Relaxed crystal structures

LuCuO2 (P63/mmc), relaxed in r2SCAN:
{"group": "P6_3/mmc", "cell": {"a": 3.427, "c": 11.379}, "sites": [["Cu", "2c", "1/3", "2/3", 0.25], ["Lu", "2a", 0, 0, 0], ["O", "4f", "1/3", "2/3", 0.0905]]}

TlLuO2 (R-3m), relaxed in r2SCAN:
{"group": "R-3m", "cell": {"a": 3.395, "c": 19.374}, "sites": [["Tl", "3a", 0, 0, 0], ["Lu", "3b", 0, 0, 0.5], ["O", "6c", 0, 0, 0.2235]]}

Lu3BiO6 (Ia-3), relaxed in r2SCAN:
{"group": "Ia-3", "cell": {"a": 10.546}, "sites": [["Bi", "8b", 0.25, 0.25, 0.25], ["Lu", "24d", 0.9701, 0, 0.25], ["O", "48e", 0.3979, 0.146, 0.3819]]}

Lu2O2Te (I4/mmm), relaxed in r2SCAN:
{"group": "I4/mmm", "cell": {"a": 3.846, "c": 12.218}, "sites": [["Te", "2a", 0, 0, 0], ["Lu", "4e", 0, 0, 0.3366], ["O", "4d", 0, 0.5, 0.25]]}

Lu2O2Te (Pnma), relaxed in r2SCAN:
{"group": "Pnma", "cell": {"a": 7.614, "b": 12.402, "c": 3.931}, "sites": [["Lu", "8d", 0.1252, 0.0841, 0.2463], ["O", "8d", 0.1249, 0.0035, 0.7443], ["Te", "4c", 0.373, 0.25, 0.6309]]}

Lu2O2Te (Pnma), relaxed in r2SCAN:
{"group": "Pnma", "cell": {"a": 12.722, "b": 3.996, "c": 7.527}, "sites": [["Lu", "4c", 0.0812, 0.25, 0.1288], ["Lu", "4c", 0.0825, 0.25, 0.6203], ["O", "4c", 0.4896, 0.25, 0.1275], ["O", "4c", 0.4949, 0.25, 0.6229], ["Te", "4c", 0.2725, 0.25, 0.8735]]}

Lu2O2Te (Pnma), relaxed in r2SCAN:
{"group": "Pnma", "cell": {"a": 9.002, "b": 3.774, "c": 10.453}, "sites": [["Te", "4c", 0.2462, 0.25, 0.3115], ["O", "4c", 0.0524, 0.25, 0.5953], ["O", "4c", 0.0972, 0.25, 0.0457], ["Lu", "4c", 0.4872, 0.25, 0.6419], ["Lu", "4c", 0.3536, 0.25, 0.0336]]}
